Relaxed structures: Pmmm KAuO2(010) on C2/m Al2O3(100)

2 cells of KAuO2(010) on 2 of Al2O3(100), with [001] along [001]; the film is strained by −3.4% and −4.0% in the plane and +4.2% along its normal. The learned potential PET-MAD placed the film on the substrate, for up to three pairs of terminations. DFT then relaxed up to 6 Å on each side of the interface, with the rest of the substrate held and the rest of the film rigid, and the same atoms of each slab alone.

The interface (32 Al, 14 Au, 14 K and 76 O atoms), relaxed in r2SCAN+rVV10:
136
Lattice="0 5.6097 0 -5.8057 0 0 0 0 64" pbc="T T F"
O -4.354 1.139 7.674
O -1.451 1.139 7.674
O -4.355 4.311 7.699
O -1.452 4.311 7.699
Al -2.902 5.534 7.933
Al 0 5.534 7.933
Al -4.354 2.719 8.513
Al -1.451 2.719 8.513
O -5.805 2.703 9.528
O -2.902 2.703 9.528
O -5.805 5.559 9.752
O -2.902 5.559 9.752
Al -4.354 5.522 10.718
Al -1.451 5.522 10.718
Al -5.805 2.798 11.409
Al -2.902 2.798 11.409
O -4.354 3.965 11.502
O -1.451 3.965 11.502
O -4.353 1.454 11.607
O -1.451 1.454 11.607
O -2.903 2.636 13.355
O 0 2.636 13.355
O -2.903 0.106 13.484
O 0 0.106 13.484
Al -4.354 1.284 13.525
Al -1.451 1.284 13.525
Al -2.903 4.162 14.293
Al 0 4.162 14.293
O -4.354 4.113 15.275
O -1.451 4.113 15.275
O -4.354 1.406 15.384
O -1.451 1.406 15.384
Al -2.903 1.357 16.366
Al 0 1.357 16.366
Al -4.354 4.235 17.134
Al -1.451 4.235 17.134
O -2.903 5.413 17.176
O 0 5.413 17.176
O -2.903 2.883 17.304
O 0 2.883 17.304
O -4.354 4.061 19.057
O -1.451 4.061 19.057
O -4.354 1.531 19.185
O -1.451 1.531 19.185
Al -2.903 2.709 19.227
Al 0 2.709 19.227
Al -4.354 5.587 19.995
Al -1.451 5.587 19.995
O -2.903 5.538 20.977
O 0 5.538 20.977
O -2.903 2.831 21.086
O 0 2.831 21.086
Al -4.354 2.782 22.068
Al -1.451 2.782 22.068
Al -2.903 0.05 22.836
Al 0 0.05 22.836
O -4.354 1.228 22.878
O -1.451 1.228 22.878
O -4.354 4.308 23.006
O -1.451 4.308 23.006
O -2.902 5.486 24.765
O 0 5.485 24.765
O -2.902 2.966 24.878
O 0 2.971 24.883
Al -4.351 4.139 24.951
Al -1.454 4.139 24.951
Al -2.902 1.413 25.674
Al 0 1.413 25.668
O -4.357 1.378 26.642
O -1.448 1.378 26.642
O -4.348 4.234 26.831
O -1.458 4.235 26.831
Al 0 4.216 27.817
Al -2.902 4.217 27.856
Al -4.346 1.401 28.471
Al -1.459 1.401 28.471
O -2.902 0.18 28.692
O 0 0.169 28.701
O -2.902 2.631 28.666
O 0 2.642 28.677
K -0.004 4.201 31.152
O -4.361 0.038 32.709
O -1.458 0.038 32.703
Au -2.909 1.389 32.669
Au -0.007 1.39 32.728
O -4.36 2.741 32.691
O -1.459 2.741 32.685
K -2.909 4.19 34.448
K -0.006 4.191 34.579
Au -2.91 1.383 36.348
O -4.36 2.744 36.347
O -1.459 2.744 36.346
O -4.36 0.023 36.352
O -1.459 0.023 36.351
Au -0.007 1.383 36.352
K -2.91 4.188 38.175
K -0.007 4.188 38.175
O -4.362 0.016 40.008
O -1.459 0.016 40.008
Au -2.911 1.382 40.009
Au -0.008 1.382 40.009
O -4.362 2.748 40.009
O -1.459 2.748 40.009
K -2.91 4.188 41.842
K -0.007 4.188 41.842
O -4.362 0.016 43.675
O -1.459 0.016 43.675
Au -2.911 1.382 43.676
Au -0.008 1.382 43.676
O -4.362 2.748 43.677
O -1.459 2.748 43.677
K -2.91 4.188 45.51
K -0.007 4.188 45.51
O -4.362 0.016 47.342
O -1.459 0.016 47.342
Au -2.911 1.382 47.343
Au -0.008 1.382 47.343
O -4.362 2.748 47.344
O -1.459 2.748 47.344
K -2.91 4.188 49.177
K -0.007 4.188 49.177
O -4.361 0.022 50.998
O -1.457 0.021 50.998
Au -2.91 1.384 50.998
Au -0.007 1.384 50.995
O -4.362 2.744 51.003
O -1.459 2.745 51.003
K -2.905 4.189 52.795
K -0.004 4.19 52.894
O -4.354 0.026 54.649
Au -2.906 1.385 54.612
O -1.459 0.025 54.663
Au -0.004 1.384 54.685
O -4.356 2.742 54.652
O -1.457 2.742 54.664
K -2.911 4.188 56.286

The strained slab of Pmmm KAuO2(010) alone (14 Au, 14 K and 28 O atoms), relaxed in r2SCAN+rVV10:
56
Lattice="0 5.6097 0 -5.8057 0 0 0 0 38.4" pbc="T T F"
K -0.007 4.189 6.638
O -4.361 0.029 8.215
O -1.453 0.029 8.222
Au -2.907 1.382 8.198
O -4.361 2.737 8.21
O -1.454 2.737 8.217
Au -0.004 1.383 8.256
K -2.909 4.186 9.976
K -0.005 4.186 10.101
O -4.36 0.02 11.874
O -1.459 0.02 11.875
Au -2.91 1.38 11.871
Au -0.006 1.38 11.876
O -4.36 2.741 11.871
O -1.459 2.74 11.872
K -2.91 4.184 13.701
K -0.008 4.184 13.701
O -4.363 0.013 15.534
O -1.46 0.013 15.534
Au -2.911 1.379 15.534
Au -0.009 1.379 15.534
O -4.362 2.744 15.535
O -1.459 2.744 15.535
K -2.91 4.184 17.368
K -0.008 4.184 17.368
O -4.363 0.013 19.201
O -1.46 0.013 19.201
Au -2.911 1.379 19.202
Au -0.009 1.379 19.202
O -4.362 2.744 19.203
O -1.459 2.744 19.203
K -2.91 4.184 21.035
K -0.008 4.184 21.035
O -4.363 0.013 22.868
O -1.46 0.013 22.868
Au -2.911 1.379 22.869
Au -0.009 1.379 22.869
O -4.362 2.744 22.87
O -1.459 2.744 22.87
K -2.91 4.184 24.703
K -0.008 4.184 24.703
O -4.361 0.018 26.524
O -1.458 0.018 26.524
Au -2.91 1.381 26.524
Au -0.007 1.38 26.521
O -4.362 2.741 26.529
O -1.459 2.741 26.529
K -2.906 4.186 28.321
K -0.005 4.187 28.42
Au -2.907 1.381 30.138
O -4.354 0.023 30.175
O -1.46 0.021 30.189
Au -0.004 1.381 30.21
O -4.356 2.739 30.177
O -1.458 2.739 30.19
K -2.912 4.185 31.812
